Relaxed point defects in HfTiO4 (P-1)

Each is one defect in a periodic cell, named by the atoms that it adds and removes. Nearby atoms may have rearranged, and its site needn't be the most stable one. Unless it was free, the lattice is the bulk crystal's, which may come from another functional.

One interstitial O atom (Hf16O65Ti16, charge -2), loosely relaxed in r2SCAN:
97
Lattice="-0.5554 -1.0788 10.6382 9.4808 -0.6269 5.44 -0.9285 9.4803 5.4822" pbc="T T T"
Hf -0.019 1.317 1.178
O 1.338 0.057 1.998
O 3.933 -0.135 2.85
O 0.943 2.336 3.032
Ti 2.247 0.743 3.654
O 5.709 -0.107 4.766
O 0.739 0.207 4.758
O 0.437 4.931 4.764
O 3.339 1.536 4.994
O 0.695 2.463 5.825
O 5.604 2.358 5.902
O 0.418 7.361 5.859
O 3.27 3.978 6.077
Hf -0.277 0.805 6.505
Hf -0.655 5.697 6.528
Hf 4.634 0.723 6.589
Hf 4.278 5.753 6.628
Ti 2.004 3.06 7.046
Ti 6.857 3.044 7.155
Ti 1.612 8.068 7.211
O 5.964 -0.572 7.42
O 1.061 -0.511 7.361
O 0.752 4.444 7.42
O 5.586 4.468 7.526
O 3.115 1.55 7.742
O 7.976 1.525 7.788
O 2.71 6.562 7.782
O 0.063 6.552 8.306
O 0.664 1.79 8.369
O 5.544 1.713 8.475
O 5.126 6.781 8.498
O 2.702 3.843 8.74
O 7.565 3.835 8.791
Ti 1.781 0.304 9.019
Ti 6.699 0.158 9.087
Ti 1.433 5.282 9.076
Ti 6.268 5.316 9.171
O 1.385 8.213 9.283
Hf 8.918 2.527 9.64
Hf 3.556 7.726 9.648
Hf 4.048 2.562 9.653
Hf -0.824 7.84 9.673
O 0.528 -0.582 10.014
O 5.405 -0.686 10.062
O 0.194 4.387 10.098
O 5.081 4.33 10.18
O 2.993 0.947 10.326
O 2.699 5.97 10.35
O 7.872 0.932 10.367
O 7.596 5.964 10.355
O 0.427 1.859 11.102
O 5.244 1.729 11.248
O 0.174 6.84 11.214
O 4.982 6.813 11.189
O 7.776 3.336 11.433
O 2.932 3.429 11.389
O 7.542 8.385 11.522
O 2.681 8.454 11.492
Hf -0.918 5.236 11.835
Hf 4.189 -0.006 11.92
Hf 3.993 5.186 11.917
Ti 6.489 2.461 12.449
Ti 1.66 2.55 12.397
Ti 6.27 7.433 12.473
Ti 1.409 7.545 12.485
O 5.829 -1.003 12.648
O 0.408 3.992 12.769
O 5.23 3.855 12.87
O 7.153 5.817 12.908
O 7.709 1.02 13.132
O 2.815 1.128 13.062
O 2.492 6.041 13.113
O 5.284 1.218 13.846
O 4.916 6.231 13.798
O 0.059 6.301 13.763
O 7.306 3.316 14.093
O 2.39 3.364 14.059
O 2.148 8.381 14.08
O 7.07 8.219 14.158
Ti 6.395 -0.297 14.395
Ti 1.149 4.78 14.449
Ti 6.117 4.789 14.471
Hf 3.792 2.132 14.924
Hf 8.623 2.032 14.955
Hf 3.432 7.066 14.976
O 4.831 3.862 15.498
O 7.397 5.511 15.644
O 7.631 0.403 15.683
O 2.454 5.41 15.673
O 4.75 6.284 16.554
O 2.285 7.802 16.627
O 7.534 2.861 16.751
O 7.336 7.866 16.839
Ti 6.043 6.992 17.779
O 7.071 5.439 18.423
O 6.748 7.749 19.485
Hf 8.077 6.516 20.392

One interstitial O atom (Hf16O65Ti16, charge +2), loosely relaxed in r2SCAN:
97
Lattice="-0.5554 -1.0788 10.6382 9.4808 -0.6269 5.44 -0.9285 9.4803 5.4822" pbc="T T T"
Hf -0.042 1.292 1.136
O 1.262 0.01 2.132
O 0.883 2.393 3
Ti 1.915 1.042 3.804
O 0.808 -0.08 4.712
O 5.654 -0.122 4.685
O 0.435 4.925 4.763
O 3.288 1.559 4.985
O 0.766 2.334 5.694
O 5.603 2.322 5.797
O 0.319 7.315 5.887
O 3.208 3.999 6.047
Hf 4.58 0.703 6.529
Hf -0.282 0.762 6.493
Hf -0.736 5.626 6.531
Hf 4.215 5.757 6.632
Ti 1.97 3.055 7.022
Ti 6.837 3.026 7.068
Ti 1.279 7.88 7.285
O 5.891 -0.599 7.426
O 1.051 -0.512 7.386
O 0.691 4.476 7.435
O 5.568 4.453 7.468
O 3.105 1.565 7.709
O 7.958 1.521 7.76
O 2.697 6.566 7.849
O 3.381 9.097 8.053
O 0.672 1.794 8.335
O 5.531 1.737 8.382
O 0.315 6.829 8.517
O 5.185 6.763 8.466
O 2.703 3.866 8.693
O 7.571 3.85 8.722
O 2.279 8.881 8.963
Ti 6.604 0.238 9.096
Ti 1.767 0.273 9.058
Ti 6.309 5.249 9.124
Ti 1.491 5.25 9.118
Hf 4.05 2.599 9.549
Hf 8.845 2.561 9.618
Hf 3.785 7.516 9.765
O 0.514 -0.647 10.042
O 5.296 -0.645 10.058
O 0.199 4.408 10.101
O 5.048 4.366 10.127
O 7.895 0.901 10.345
O 3.051 0.967 10.308
O 2.689 5.942 10.413
O 7.537 5.922 10.433
O 0.461 1.82 11.071
O 5.38 1.851 11.097
O 0.107 6.838 11.222
O 5.002 6.766 11.243
O 7.801 3.319 11.373
O 2.965 3.392 11.361
O 2.627 8.417 11.501
O 7.499 8.379 11.526
Hf 4.359 0.32 11.875
Hf -0.91 5.209 11.901
Hf 3.974 5.122 11.951
Ti 1.686 2.544 12.351
Ti 6.565 2.463 12.463
Ti 1.347 7.526 12.489
Ti 6.26 7.481 12.527
O 5.873 -0.916 12.578
O 5.321 3.872 12.834
O 0.446 3.959 12.759
O 2.784 1.046 13.066
O 7.731 1.018 13.124
O 2.519 6.034 13.124
O 7.388 5.984 13.191
O 5.258 1.255 13.689
O 4.966 6.182 13.776
O 0.049 6.25 13.791
O 2.44 3.372 14.023
O 7.381 3.352 14.039
O 2.043 8.275 14.235
O 6.927 8.275 14.203
Ti 6.407 -0.286 14.379
Ti 1.161 4.757 14.441
Ti 6.083 4.699 14.488
Hf 3.769 2.106 14.911
Hf 3.519 7.021 14.892
Hf 8.675 2.032 14.96
Hf 8.269 7.05 15.119
O 4.784 3.859 15.473
O 7.632 0.401 15.656
O 2.381 5.551 15.719
O 7.264 5.417 15.795
O 4.686 6.31 16.557
O 7.548 2.839 16.723
O 7.285 7.846 16.854
O 2.341 7.904 17.299
Ti 5.977 6.972 17.801
O 7.093 5.467 18.515
O 6.678 7.745 19.508
Hf 8 6.467 20.355

One interstitial O atom (Hf16O65Ti16, charge -1, atomic moments summing to 0.9 μB), loosely relaxed in r2SCAN:
97
Lattice="-0.5554 -1.0788 10.6382 9.4808 -0.6269 5.44 -0.9285 9.4803 5.4822" pbc="T T T"
Hf -0.009 1.314 1.177
O 1.4 0.069 1.973
O 3.954 -0.156 2.913
O 0.93 2.304 3.047
Ti 2.157 0.769 3.67
O 0.707 0.062 4.691
O 5.744 -0.108 4.796
O 0.449 4.938 4.786
O 3.308 1.514 4.985
O 0.704 2.413 5.801
O 5.597 2.352 5.878
O 0.423 7.362 5.871
O 3.243 3.964 6.065
Hf -0.289 0.769 6.479
Hf 4.615 0.722 6.578
Hf -0.639 5.725 6.567
Hf 4.268 5.729 6.617
Ti 6.858 3.041 7.128
Ti 1.982 3.057 7.052
Ti 1.665 8.07 7.142
O 1.057 -0.511 7.34
O 5.925 -0.57 7.438
O 0.722 4.448 7.446
O 5.596 4.466 7.513
O 3.106 1.56 7.733
O 7.976 1.536 7.78
O 2.741 6.558 7.76
O 0.662 1.787 8.368
O 0.16 6.626 8.393
O 5.533 1.74 8.455
O 5.173 6.779 8.495
O 2.707 3.857 8.727
O 7.575 3.84 8.785
Ti 1.778 0.294 9.013
Ti 6.649 0.225 9.1
Ti 1.449 5.286 9.105
Ti 6.306 5.286 9.173
O 1.604 8.255 9.191
Hf 8.922 2.546 9.644
Hf 4.037 2.58 9.635
Hf 3.672 7.689 9.667
O 0.521 -0.595 10.001
O 5.387 -0.663 10.072
O 0.205 4.392 10.118
O 5.08 4.339 10.167
O 2.994 0.962 10.318
O 7.87 0.952 10.368
O 2.72 5.982 10.353
O 7.585 5.96 10.417
O 0.437 1.855 11.107
O 5.265 1.742 11.224
O 5.003 6.809 11.209
O 0.147 6.86 11.167
O 2.937 3.439 11.383
O 7.798 3.366 11.439
O 7.538 8.396 11.538
O 2.683 8.451 11.479
Hf 4.216 0.05 11.909
Hf -0.901 5.238 11.867
Hf 3.988 5.186 11.925
Ti 6.535 2.455 12.429
Ti 1.675 2.554 12.385
Ti 1.395 7.547 12.444
Ti 6.255 7.477 12.487
O 5.781 -1.032 12.674
O 5.284 3.882 12.835
O 0.402 3.965 12.786
O 7.71 1.004 13.114
O 2.81 1.127 13.058
O 7.279 5.948 13.084
O 2.487 6.046 13.097
O 5.267 1.206 13.808
O 4.916 6.211 13.792
O 0.055 6.29 13.753
O 2.406 3.368 14.047
O 7.312 3.312 14.086
O 2.131 8.376 14.066
O 6.992 8.284 14.169
Ti 6.405 -0.288 14.403
Ti 1.15 4.775 14.447
Ti 6.067 4.739 14.465
Hf 3.766 2.094 14.913
Hf 8.643 2.036 14.96
Hf 3.433 7.078 14.959
Hf 8.377 7.092 15.074
O 4.806 3.834 15.478
O 7.639 0.415 15.682
O 2.446 5.431 15.667
O 7.32 5.45 15.724
O 4.734 6.273 16.551
O 2.312 7.841 16.625
O 7.545 2.864 16.755
O 7.268 7.85 16.838
Ti 5.996 6.96 17.813
O 7.089 5.443 18.479
O 6.735 7.752 19.496
Hf 8.06 6.503 20.385

One interstitial O atom (Hf16O65Ti16, charge +1, atomic moments summing to 0.9 μB), loosely relaxed in r2SCAN:
97
Lattice="-0.5554 -1.0788 10.6382 9.4808 -0.6269 5.44 -0.9285 9.4803 5.4822" pbc="T T T"
Hf -0.098 1.387 1.058
O 1.509 0.055 1.827
O 0.96 2.296 3.005
Ti 2.195 0.88 3.731
O 0.879 -0.054 4.686
O 5.671 -0.09 4.749
O 0.478 4.95 4.788
O 3.337 1.562 4.975
O 0.751 2.391 5.756
O 5.614 2.355 5.833
O 0.379 7.387 5.863
O 3.25 3.982 6.061
Hf -0.281 0.783 6.485
Hf 4.603 0.736 6.564
Hf -0.643 5.745 6.568
Hf 4.327 5.703 6.621
Ti 1.974 3.087 7.05
Ti 1.81 7.863 7.01
Ti 6.867 3.042 7.107
O 1.067 -0.5 7.334
O 5.909 -0.543 7.429
O 5.6 4.438 7.528
O 0.7 4.483 7.46
O 3.09 1.579 7.706
O 7.974 1.546 7.762
O 2.836 6.507 7.833
O -0.674 9.22 7.899
O 0.65 1.799 8.333
O 5.521 1.753 8.405
O 0.376 6.803 8.419
O 5.227 6.769 8.518
O 2.695 3.879 8.726
O 2.372 8.856 8.74
O 7.606 3.848 8.767
Ti 1.782 0.303 9.01
Ti 6.627 0.259 9.123
Ti 1.45 5.304 9.131
Ti 6.332 5.26 9.187
Hf 4.043 2.619 9.586
Hf 8.955 2.566 9.622
Hf 3.733 7.623 9.696
O 0.487 -0.589 9.978
O 5.354 -0.632 10.083
O 0.19 4.423 10.115
O 5.066 4.369 10.172
O 7.943 0.935 10.325
O 3.018 0.997 10.292
O 2.688 6.011 10.403
O 7.578 5.959 10.44
O 5.351 1.793 11.13
O 0.454 1.887 11.068
O 0.13 6.855 11.174
O 4.985 6.801 11.261
O 2.948 3.418 11.392
O 7.833 3.378 11.412
O 7.439 8.423 11.493
O 2.638 8.465 11.455
Hf 4.314 0.196 11.857
Hf -0.899 5.236 11.886
Hf 3.961 5.164 11.965
Ti 1.676 2.531 12.38
Ti 6.576 2.499 12.414
Ti 1.382 7.549 12.437
Ti 6.189 7.489 12.55
O 5.654 -1.079 12.727
O 0.417 3.939 12.79
O 5.304 3.896 12.838
O 2.82 1.026 13.05
O 7.698 1.01 13.077
O 2.487 6.042 13.152
O 7.37 6.003 13.175
O 5.258 1.231 13.723
O 4.911 6.212 13.806
O 0.047 6.266 13.755
O 2.446 3.381 14.04
O 7.337 3.345 14.057
O 2.102 8.356 14.114
O 6.787 8.19 14.301
Ti 6.361 -0.278 14.377
Ti 1.161 4.778 14.434
Ti 6.089 4.764 14.471
Hf 3.814 2.138 14.908
Hf 8.66 2.071 14.931
Hf 3.438 7.089 14.994
Hf 8.354 7.061 15.044
O 4.816 3.861 15.487
O 7.614 0.457 15.647
O 7.316 5.431 15.749
O 2.342 5.538 15.801
O 4.733 6.282 16.556
O 7.55 2.868 16.741
O 2.364 7.929 16.782
O 7.274 7.87 16.862
Ti 5.996 6.974 17.82
O 7.1 5.475 18.495
O 6.7 7.783 19.497
Hf 8.035 6.495 20.349

One interstitial O atom (Hf32O129Ti32), loosely relaxed in r2SCAN:
193
Lattice="9.1077 9.9322 0.284 -1.2062 8.9409 10.8013 9.2031 -1.1662 10.759" pbc="T T T"
Ti 2.254 3.588 1.744
Ti 6.79 8.566 1.888
O 5.854 4.971 2.207
O 3.375 2.105 2.406
O 10.396 9.958 2.351
O 7.902 7.069 2.556
O 0.921 2.329 3.051
O 5.47 7.286 3.197
O 2.991 4.411 3.404
O 7.522 9.377 3.555
Ti 2.022 0.823 3.752
Ti 6.595 5.795 3.862
Hf 4.331 3.134 4.283
Hf 8.862 8.106 4.43
Hf 3.989 8.156 4.364
Hf 8.544 13.112 4.512
O 0.463 4.936 4.794
O 5.342 4.897 4.86
O 5.008 9.906 4.938
O 3.314 1.506 4.982
O 9.858 9.868 5.011
O 2.967 6.532 5.073
O 7.84 6.488 5.14
O 7.513 11.497 5.222
O 5.584 2.351 5.881
O 5.266 7.334 5.941
O 10.157 7.291 5.989
O 8.099 3.912 6.129
O 3.218 3.958 6.069
O 9.831 12.293 6.075
O 7.772 8.922 6.227
O 12.677 8.89 6.293
Hf 4.598 0.701 6.59
Hf 4.243 5.709 6.638
Hf 9.129 5.672 6.692
Hf 8.797 10.68 6.79
Ti 6.839 3.03 7.132
Ti 1.633 8.071 7.134
Ti 6.515 8.023 7.211
Ti 11.408 7.994 7.254
Ti 6.18 13.038 7.283
Ti 11.074 12.991 7.348
O 5.578 4.448 7.534
O 10.454 4.395 7.578
O 5.268 9.459 7.584
O 10.14 9.407 7.661
O 9.808 14.413 7.746
O 7.956 1.529 7.788
O 2.757 6.583 7.81
O 14.982 9.324 7.801
O 7.645 6.527 7.892
O 12.513 6.487 7.92
O 7.301 11.54 7.961
O 12.19 11.505 8.025
O 5.523 1.738 8.444
O 0.314 6.796 8.459
O 5.19 6.757 8.519
O 10.078 6.709 8.568
O 4.863 11.766 8.587
O 2.699 3.882 8.722
O 9.739 11.717 8.653
O 7.583 3.856 8.795
O 2.369 8.906 8.771
O 7.243 8.838 8.88
O 12.132 8.8 8.929
O 6.921 13.855 8.943
Ti 6.638 0.241 9.127
Ti 1.429 5.295 9.126
Ti 11.206 5.225 9.229
Ti 6.308 5.266 9.186
Ti 10.88 10.232 9.317
Ti 5.986 10.271 9.253
Hf 8.911 2.563 9.663
Hf 3.675 7.609 9.667
Hf 8.602 7.58 9.742
Hf 13.473 7.536 9.806
Hf 3.383 12.644 9.753
Hf 8.25 12.58 9.828
Hf 13.137 12.541 9.895
Hf 7.931 17.583 9.918
O 9.939 4.319 10.224
O 5.064 4.367 10.181
O -0.15 9.413 10.185
O 4.682 9.375 10.19
O 9.624 9.329 10.305
O 4.403 14.382 10.333
O 7.895 0.947 10.376
O 2.69 5.977 10.381
O 14.497 9.277 10.41
O 9.278 14.33 10.397
O 12.451 5.908 10.5
O 7.506 6.014 10.519
O 2.335 11.029 10.455
O 7.234 10.951 10.537
O 12.125 10.915 10.596
O 6.903 15.963 10.619
O 10.195 1.75 11.232
O 9.883 6.749 11.304
O 4.967 6.825 11.276
O 4.649 11.821 11.328
O 14.744 6.709 11.378
O 2.511 8.439 11.396
O 9.555 11.778 11.386
O 12.696 3.34 11.505
O 7.826 3.381 11.452
O 7.565 8.396 11.545
O 14.426 11.717 11.459
O 9.194 16.762 11.485
O 12.374 8.343 11.594
O 7.16 13.385 11.615
O 17.249 8.304 11.659
O 12.055 13.354 11.673
Hf 9.172 0.128 11.939
Hf 3.571 10.188 11.947
Hf 8.907 5.097 12
Hf 3.955 5.173 11.974
Hf 13.73 5.083 12.081
Hf 8.55 10.171 12.099
Hf 13.403 10.096 12.17
Hf 8.183 15.133 12.193
Ti 6.394 7.32 12.421
Ti 11.12 7.446 12.587
O 5.327 9.09 12.644
Ti 5.901 12.477 12.612
Ti 15.675 12.407 12.728
Ti 10.797 12.466 12.673
Ti 10.432 17.463 12.754
O 10.2 3.843 12.907
O 9.866 8.875 12.977
O 14.729 8.815 13.055
O 14.411 13.818 13.127
O 9.535 13.875 13.068
O 7.415 5.916 13.199
O 12.243 5.949 13.249
O 7.081 11.024 13.285
O 11.917 10.965 13.338
O 4.09 8.718 13.366
O 16.791 10.906 13.397
O 11.578 15.975 13.385
O 4.944 6.171 13.822
O 9.814 6.167 13.898
O 4.644 11.233 13.939
O 14.35 11.129 14.035
O 9.492 11.189 13.975
O 9.124 16.172 14.049
O 7.294 3.272 14.112
O 6.9 8.197 14.172
O 11.857 8.264 14.244
O 6.659 13.33 14.258
O 11.542 13.287 14.321
Ti 6.032 4.691 14.518
O 11.061 18.189 14.499
Ti 10.929 4.665 14.568
Ti 5.715 9.701 14.586
Ti 10.591 9.682 14.642
Ti 15.472 9.638 14.709
Ti 10.285 14.718 14.73
Hf 8.311 7.013 15.079
Hf 7.987 12.05 15.136
Hf 12.857 11.992 15.2
Hf 12.608 17.076 15.283
O 9.316 8.782 15.618
O 9.024 13.796 15.713
O 7.29 5.393 15.776
O 4.551 8.826 15.761
O 6.95 10.404 15.822
O 13.89 13.73 15.788
O 11.833 10.375 15.913
O 11.557 15.418 15.96
O 9.586 6.205 16.637
O 9.25 11.218 16.707
O 14.136 11.176 16.773
O 7.215 7.841 16.861
O 12.09 7.804 16.899
O 13.841 16.183 16.857
O 11.757 12.824 16.98
O 16.65 12.766 17.059
Hf 8.564 4.583 17.346
Hf 8.227 9.598 17.414
Hf 13.117 9.555 17.478
Hf 12.795 14.575 17.548
Ti 10.507 11.917 17.969
Ti 15.063 16.882 18.145
O 9.572 8.333 18.284
O 14.121 13.291 18.442
O 11.629 10.431 18.641
O 16.186 15.386 18.803
O 9.185 10.641 19.284
O 13.745 15.6 19.436
O 6.702 7.771 19.516
O 11.248 12.74 19.63
Ti 10.294 9.143 19.94
Ti 14.867 14.112 20.102
